Relaxed structures from a DFT study of the reaction In(CH3)3(g) + NH2* → NH(In(CH3)2)* + CH4(g) (exchange with a surface group; the two bonds swap partners) at a surface Ga atom on otherwise H-covered GaN(0001)

They can include metastable forms and reference structures, such as a clean host or a free molecule. Learned potentials proposed many of the starting structures, and made any amorphous part.

A slab (B3C3F9Ga48H28InN49), relaxed in r2SCAN+rVV10 with the first 45 atoms held:
141
Lattice="11.0051 0 0 -5.5026 9.5307 0 0 0 30" pbc="T T F"
F 3.091 1.156 6
F 8.459 2.099 6
F -0.544 3.099 6
F -2.412 4.332 6
F 2.956 5.276 6
F 4.958 6.276 6
F 3.091 7.509 6
F -2.546 8.453 6
F -0.544 9.453 6
B 3.668 0 6.457
B -1.834 3.177 6.457
B 3.668 6.354 6.457
H 9.171 0 6.987
H 0.917 1.588 6.987
H 6.42 1.588 6.987
H 3.668 3.177 6.987
H 0.917 4.765 6.987
H 6.42 4.765 6.987
H -1.834 6.354 6.987
H -4.585 7.942 6.987
H 0.917 7.942 6.987
N 3.668 0 7.997
N 9.171 0 7.997
N 0.917 1.588 7.997
N 6.42 1.588 7.997
N -1.834 3.177 7.997
N 3.668 3.177 7.997
N 0.917 4.765 7.997
N 6.42 4.765 7.997
N -1.834 6.354 7.997
N 3.668 6.354 7.997
N -4.585 7.942 7.997
N 0.917 7.942 7.997
Ga 1.834 0 8.635
Ga 7.337 0 8.635
Ga -0.917 1.588 8.635
Ga 4.586 1.588 8.635
Ga 1.834 3.177 8.635
Ga 7.337 3.177 8.635
Ga -0.917 4.765 8.635
Ga 4.585 4.765 8.635
Ga -3.668 6.354 8.635
Ga 1.834 6.354 8.635
Ga -0.917 7.942 8.635
Ga 4.585 7.942 8.635
N 1.831 0 10.575
N 7.334 0.001 10.566
N -0.913 1.585 10.58
N 4.587 1.592 10.576
N 1.836 3.175 10.568
N 7.331 3.175 10.581
N -0.916 4.77 10.581
N 4.587 4.76 10.583
N -3.667 6.356 10.565
N 1.829 6.355 10.581
N -0.915 7.939 10.575
N 4.589 7.946 10.58
Ga 3.669 0 11.225
Ga 9.167 0 11.221
Ga 0.922 1.584 11.23
Ga 6.413 1.586 11.232
Ga -1.834 3.177 11.22
Ga 3.67 3.17 11.231
Ga 0.918 4.763 11.22
Ga 6.423 4.769 11.22
Ga -1.833 6.36 11.23
Ga 3.668 6.355 11.22
Ga -4.58 7.946 11.229
Ga 0.911 7.945 11.23
N 3.669 -0.001 13.168
N 9.161 0 13.157
N 0.927 1.586 13.166
N 6.411 1.58 13.17
N -1.834 3.176 13.187
N 3.666 3.165 13.172
N 0.921 4.758 13.159
N 6.426 4.774 13.158
N -1.838 6.363 13.164
N 3.668 6.356 13.189
N -4.574 7.944 13.164
N 0.91 7.951 13.165
Ga -0.899 1.56 13.792
Ga 4.582 1.574 13.847
Ga 1.831 3.172 13.836
Ga 7.305 3.173 13.79
Ga 4.601 4.74 13.781
Ga -0.906 4.796 13.79
Ga -3.664 6.361 13.845
Ga 1.798 6.361 13.79
Ga -0.921 7.948 13.847
Ga 4.609 7.974 13.792
Ga -3.659 9.529 13.846
Ga 1.83 9.529 13.848
N 7.333 0 15.764
N 4.587 1.587 15.787
N 10.094 1.563 15.754
N 1.833 3.175 15.764
N 7.316 3.185 15.753
N -0.9 4.779 15.754
N 4.601 4.751 15.754
N -3.666 6.358 15.763
N 1.809 6.351 15.755
N -0.913 7.928 15.767
N 4.595 7.968 15.754
N -3.676 9.529 15.767
Ga -1.832 3.174 16.019
Ga 3.666 6.365 16.006
Ga 3.658 3.157 16.396
Ga 0.926 1.578 16.482
Ga 6.424 1.573 16.488
Ga 0.922 4.75 16.482
Ga 6.446 4.796 16.483
Ga -1.843 6.366 16.499
Ga -4.568 7.943 16.5
Ga 0.904 7.962 16.501
Ga -1.841 9.502 16.464
Ga 3.637 9.529 16.509
H 0.891 1.642 18.04
H 6.456 1.647 18.045
H 6.376 4.742 18.046
H 0.94 4.767 18.047
H 9.185 0.004 18.061
H -1.835 6.275 18.051
H 0.946 7.927 18.057
H 6.386 7.925 18.055
N 3.641 3.45 18.359
C 3.663 0.027 18.457
H 2.806 4.022 18.506
H 4.44 4.069 18.516
H 4.6 0.532 18.719
H 2.738 0.557 18.71
H -1.857 8.582 18.939
In 3.667 2.132 20.178
H 1.068 2.861 20.419
H 6.253 2.918 20.392
H 1.206 1.124 20.707
H 6.155 1.179 20.686
C 1.655 2.093 20.921
C 5.687 2.139 20.902
H 1.638 2.265 21.997
H 5.708 2.314 21.976

A slab (B3C2F9Ga48H24InN49), relaxed in r2SCAN+rVV10 with the first 45 atoms held:
136
Lattice="11.0051 0 0 -5.5026 9.5307 0 0 0 30" pbc="T T F"
F 3.091 1.156 6
F 8.459 2.099 6
F -0.544 3.099 6
F -2.412 4.332 6
F 2.956 5.276 6
F 4.958 6.276 6
F 3.091 7.509 6
F -2.546 8.453 6
F -0.544 9.453 6
B 3.668 0 6.457
B -1.834 3.177 6.457
B 3.668 6.354 6.457
H 9.171 0 6.987
H 0.917 1.588 6.987
H 6.42 1.588 6.987
H 3.668 3.177 6.987
H 0.917 4.765 6.987
H 6.42 4.765 6.987
H -1.834 6.354 6.987
H -4.585 7.942 6.987
H 0.917 7.942 6.987
N 3.668 0 7.997
N 9.171 0 7.997
N 0.917 1.588 7.997
N 6.42 1.588 7.997
N -1.834 3.177 7.997
N 3.668 3.177 7.997
N 0.917 4.765 7.997
N 6.42 4.765 7.997
N -1.834 6.354 7.997
N 3.668 6.354 7.997
N -4.585 7.942 7.997
N 0.917 7.942 7.997
Ga 1.834 0 8.635
Ga 7.337 0 8.635
Ga -0.917 1.588 8.635
Ga 4.586 1.588 8.635
Ga 1.834 3.177 8.635
Ga 7.337 3.177 8.635
Ga -0.917 4.765 8.635
Ga 4.585 4.765 8.635
Ga -3.668 6.354 8.635
Ga 1.834 6.354 8.635
Ga -0.917 7.942 8.635
Ga 4.585 7.942 8.635
N 4.589 1.593 10.575
N 10.089 1.585 10.582
N 1.829 3.177 10.565
N 7.336 3.189 10.575
N -0.915 4.778 10.585
N 4.587 4.765 10.579
N -3.666 6.355 10.574
N 1.831 6.356 10.589
N -0.914 7.934 10.572
N 4.59 7.938 10.585
N -3.68 9.529 10.573
N 1.837 9.518 10.56
Ga 0.92 1.584 11.228
Ga 6.436 1.586 11.194
Ga -1.831 3.184 11.219
Ga 3.665 3.182 11.215
Ga 0.918 4.766 11.228
Ga 6.414 4.772 11.233
Ga 3.668 6.349 11.238
Ga -1.834 6.365 11.248
Ga -4.582 7.942 11.238
Ga 0.905 7.941 11.24
Ga -1.839 9.52 11.205
Ga 3.669 9.524 11.219
N 6.463 1.578 13.109
N 3.655 3.175 13.147
N -1.845 9.521 13.141
N 0.922 1.586 13.167
N -1.828 3.191 13.185
N 0.922 4.761 13.17
N 6.405 4.774 13.18
N 3.668 6.339 13.217
N -1.838 6.379 13.194
N -4.575 7.94 13.177
N 0.892 7.948 13.183
N 3.668 9.517 13.154
Ga 4.62 1.576 13.703
Ga 10.093 1.563 13.775
Ga 1.832 3.172 13.836
Ga 7.31 3.176 13.781
Ga 4.585 4.713 13.841
Ga -0.902 4.809 13.807
Ga 1.796 6.363 13.814
Ga 4.606 7.957 13.811
Ga -3.661 9.53 13.836
Ga 1.838 9.523 13.832
Ga 7.334 6.354 13.869
Ga -0.936 7.975 13.894
N 4.703 1.591 15.566
N 10.065 1.569 15.738
N 7.33 3.197 15.738
N 1.854 9.513 15.744
N 1.82 0.014 15.778
N 1.824 3.159 15.775
N -0.897 4.812 15.774
N 7.323 6.345 15.785
N 1.795 6.361 15.775
N 4.594 7.938 15.771
N 4.551 4.678 15.871
N -0.958 8.018 15.858
Ga -1.829 3.203 16.018
Ga 3.653 6.333 16.065
Ga 3.665 0.178 16.406
Ga 0.882 1.583 16.415
Ga 6.454 1.57 16.413
Ga 3.652 2.967 16.415
Ga 0.932 4.754 16.513
Ga 6.436 4.77 16.538
Ga -1.862 6.398 16.542
Ga -4.567 7.933 16.51
Ga 0.901 7.984 16.529
Ga 3.638 9.512 16.506
N 3.505 1.575 17.894
H 0.668 1.607 18.023
H 6.415 1.606 17.974
H 9.203 0.017 18.056
H 0.941 4.743 18.062
H 6.436 4.706 18.09
H -1.851 6.322 18.093
H 0.967 7.962 18.081
H 6.391 7.959 18.058
H 4.426 1.576 18.34
In 2.054 1.553 19.533
H 2.591 4.208 19.903
H -2.997 8.405 19.861
C 1.943 3.51 20.433
H 0.927 3.901 20.412
H -4.625 8.787 20.437
C -3.59 9.127 20.421
H -3.221 9.182 21.446
H 2.271 3.439 21.471

A slab (B3C3F9Ga48H28InN49), relaxed in r2SCAN+rVV10 with the first 45 atoms held:
141
Lattice="11.0051 0 0 -5.5026 9.5307 0 0 0 30" pbc="T T F"
F 3.091 1.156 6
F 8.459 2.099 6
F -0.544 3.099 6
F -2.412 4.332 6
F 2.956 5.276 6
F 4.958 6.276 6
F 3.091 7.509 6
F -2.546 8.453 6
F -0.544 9.453 6
B 3.668 0 6.457
B -1.834 3.177 6.457
B 3.668 6.354 6.457
H 9.171 0 6.987
H 0.917 1.588 6.987
H 6.42 1.588 6.987
H 3.668 3.177 6.987
H 0.917 4.765 6.987
H 6.42 4.765 6.987
H -1.834 6.354 6.987
H -4.585 7.942 6.987
H 0.917 7.942 6.987
N 3.668 0 7.997
N 9.171 0 7.997
N 0.917 1.588 7.997
N 6.42 1.588 7.997
N -1.834 3.177 7.997
N 3.668 3.177 7.997
N 0.917 4.765 7.997
N 6.42 4.765 7.997
N -1.834 6.354 7.997
N 3.668 6.354 7.997
N -4.585 7.942 7.997
N 0.917 7.942 7.997
Ga 1.834 0 8.635
Ga 7.337 0 8.635
Ga -0.917 1.588 8.635
Ga 4.586 1.588 8.635
Ga 1.834 3.177 8.635
Ga 7.337 3.177 8.635
Ga -0.917 4.765 8.635
Ga 4.585 4.765 8.635
Ga -3.668 6.354 8.635
Ga 1.834 6.354 8.635
Ga -0.917 7.942 8.635
Ga 4.585 7.942 8.635
N 1.831 0 10.575
N 7.334 0.001 10.566
N -0.913 1.585 10.58
N 4.587 1.592 10.576
N 1.836 3.175 10.568
N 7.331 3.175 10.581
N -0.916 4.77 10.581
N 4.587 4.76 10.583
N -3.667 6.356 10.565
N 1.829 6.355 10.581
N -0.915 7.939 10.575
N 4.589 7.946 10.581
Ga 3.669 0 11.225
Ga 9.167 0 11.221
Ga 0.922 1.584 11.23
Ga 6.413 1.586 11.232
Ga -1.834 3.177 11.22
Ga 3.67 3.17 11.231
Ga 0.918 4.763 11.22
Ga 6.423 4.769 11.22
Ga -1.833 6.36 11.23
Ga 3.668 6.355 11.22
Ga -4.58 7.946 11.229
Ga 0.911 7.945 11.23
N 3.669 -0.001 13.168
N 9.161 0 13.157
N 0.927 1.586 13.166
N 6.411 1.58 13.169
N -1.834 3.176 13.187
N 3.665 3.165 13.172
N 0.921 4.758 13.159
N 6.426 4.774 13.158
N -1.838 6.363 13.164
N 3.668 6.357 13.189
N -4.574 7.944 13.164
N 0.91 7.951 13.165
Ga -0.899 1.56 13.791
Ga 4.582 1.574 13.847
Ga 1.831 3.172 13.836
Ga 7.305 3.173 13.789
Ga 4.601 4.74 13.78
Ga -0.907 4.796 13.79
Ga -3.664 6.361 13.846
Ga 1.798 6.361 13.79
Ga -0.921 7.948 13.847
Ga 4.609 7.974 13.792
Ga -3.658 9.529 13.846
Ga 1.83 9.529 13.848
N 7.333 0 15.764
N 4.587 1.587 15.786
N 10.093 1.563 15.754
N 1.832 3.175 15.764
N 7.316 3.185 15.753
N -0.9 4.78 15.754
N 4.601 4.751 15.753
N -3.667 6.358 15.763
N 1.809 6.351 15.755
N -0.913 7.928 15.767
N 4.594 7.968 15.754
N -3.676 9.529 15.767
Ga -1.832 3.174 16.019
Ga 3.666 6.365 16.005
Ga 3.657 3.157 16.396
Ga 0.926 1.578 16.481
Ga 6.424 1.573 16.487
Ga 0.922 4.75 16.482
Ga 6.446 4.795 16.483
Ga -1.843 6.366 16.499
Ga -4.568 7.943 16.5
Ga 0.904 7.961 16.501
Ga -1.84 9.502 16.464
Ga 3.636 9.529 16.509
H 0.889 1.642 18.039
H 6.456 1.645 18.044
H 6.376 4.739 18.046
H 0.941 4.769 18.047
H 9.182 0.004 18.061
H -1.834 6.277 18.052
H 0.948 7.923 18.057
H 6.386 7.926 18.055
N 3.64 3.455 18.359
C 3.668 0.035 18.457
H 2.816 4.044 18.5
H 4.451 4.058 18.517
H 4.602 0.549 18.711
H 2.738 0.563 18.703
H -1.847 8.594 18.946
In 3.639 2.137 20.177
H 6.263 2.801 20.289
H 1.048 2.882 20.439
H 1.169 1.136 20.682
H 6.072 1.127 20.825
C 1.627 2.095 20.92
C 5.659 2.132 20.901
H 5.694 2.455 21.941
H 1.615 2.24 21.999

A slab (B3C2F9Ga48H24InN49), relaxed in r2SCAN+rVV10 with the first 45 atoms held:
136
Lattice="11.0051 0 0 -5.5026 9.5307 0 0 0 30" pbc="T T F"
F 3.091 1.156 6
F 8.459 2.099 6
F -0.544 3.099 6
F -2.412 4.332 6
F 2.956 5.276 6
F 4.958 6.276 6
F 3.091 7.509 6
F -2.546 8.453 6
F -0.544 9.453 6
B 3.668 0 6.457
B -1.834 3.177 6.457
B 3.668 6.354 6.457
H 9.171 0 6.987
H 0.917 1.588 6.987
H 6.42 1.588 6.987
H 3.668 3.177 6.987
H 0.917 4.765 6.987
H 6.42 4.765 6.987
H -1.834 6.354 6.987
H -4.585 7.942 6.987
H 0.917 7.942 6.987
N 3.668 0 7.997
N 9.171 0 7.997
N 0.917 1.588 7.997
N 6.42 1.588 7.997
N -1.834 3.177 7.997
N 3.668 3.177 7.997
N 0.917 4.765 7.997
N 6.42 4.765 7.997
N -1.834 6.354 7.997
N 3.668 6.354 7.997
N -4.585 7.942 7.997
N 0.917 7.942 7.997
Ga 1.834 0 8.635
Ga 7.337 0 8.635
Ga -0.917 1.588 8.635
Ga 4.586 1.588 8.635
Ga 1.834 3.177 8.635
Ga 7.337 3.177 8.635
Ga -0.917 4.765 8.635
Ga 4.585 4.765 8.635
Ga -3.668 6.354 8.635
Ga 1.834 6.354 8.635
Ga -0.917 7.942 8.635
Ga 4.585 7.942 8.635
N 1.83 -0.001 10.579
N -0.914 1.583 10.581
N 4.588 1.591 10.577
N 1.834 3.176 10.567
N 7.332 3.174 10.579
N -0.917 4.77 10.58
N 4.587 4.762 10.58
N -3.668 6.357 10.565
N 1.828 6.356 10.578
N -0.913 7.94 10.578
N 4.588 7.947 10.58
N 1.833 9.53 10.568
Ga 3.67 -0.001 11.225
Ga 0.92 1.586 11.228
Ga 6.416 1.585 11.23
Ga -1.834 3.176 11.22
Ga 3.669 3.173 11.227
Ga 0.918 4.766 11.221
Ga 6.423 4.768 11.217
Ga -1.834 6.359 11.226
Ga 3.666 6.355 11.221
Ga -4.585 7.944 11.23
Ga 0.916 7.943 11.233
Ga 3.666 9.529 11.227
N 6.431 4.773 13.15
N 0.925 1.589 13.167
N 6.415 1.579 13.167
N 3.666 3.173 13.163
N 9.171 3.174 13.186
N 0.919 4.764 13.156
N -1.839 6.364 13.16
N 3.663 6.355 13.182
N -4.584 7.941 13.168
N 0.917 7.946 13.171
N -1.833 9.529 13.179
N 3.66 9.528 13.166
Ga -0.903 1.562 13.794
Ga 4.587 1.596 13.83
Ga 1.835 3.185 13.837
Ga 7.305 3.175 13.792
Ga 4.605 4.747 13.782
Ga -0.906 4.795 13.792
Ga -3.666 6.356 13.846
Ga 1.807 6.353 13.814
Ga -0.91 7.934 13.829
Ga 4.594 7.959 13.809
Ga -3.674 9.527 13.819
Ga 1.83 9.529 13.856
N -0.912 4.788 15.742
N 4.624 4.757 15.725
N 4.588 1.602 15.777
N 10.098 1.566 15.77
N 1.829 3.189 15.751
N 7.315 3.178 15.753
N 1.81 6.34 15.779
N -3.666 6.361 15.759
N -0.904 7.922 15.774
N 4.582 7.953 15.771
N -3.68 9.529 15.771
N 1.834 9.53 15.77
Ga -1.835 3.185 16.024
Ga 3.666 6.33 16.078
Ga -1.821 9.518 16.241
Ga 0.937 1.613 16.421
Ga 6.429 1.576 16.502
Ga 3.657 3.215 16.481
Ga 0.917 4.742 16.534
Ga 6.439 4.791 16.498
Ga -1.852 6.353 16.511
Ga 6.418 7.919 16.497
Ga 0.926 7.955 16.523
Ga 3.637 9.522 16.522
H 0.95 1.659 18.033
H 6.422 4.759 18.05
H 9.198 0.015 18.072
H 6.443 1.612 18.056
H 0.744 4.74 18.069
H -1.846 6.323 18.06
H 0.936 7.939 18.073
H 6.395 7.957 18.052
H -2.776 9.202 18.148
H 4.388 0.569 18.189
N 3.473 3.524 18.293
C 3.523 0.157 18.727
H 4.366 3.77 18.716
In 2.537 2.031 19.425
H -1.595 8.926 19.404
H 0.711 3.227 21.014
C 1.367 2.376 21.189
H 0.771 1.497 21.427
H 2.023 2.601 22.029
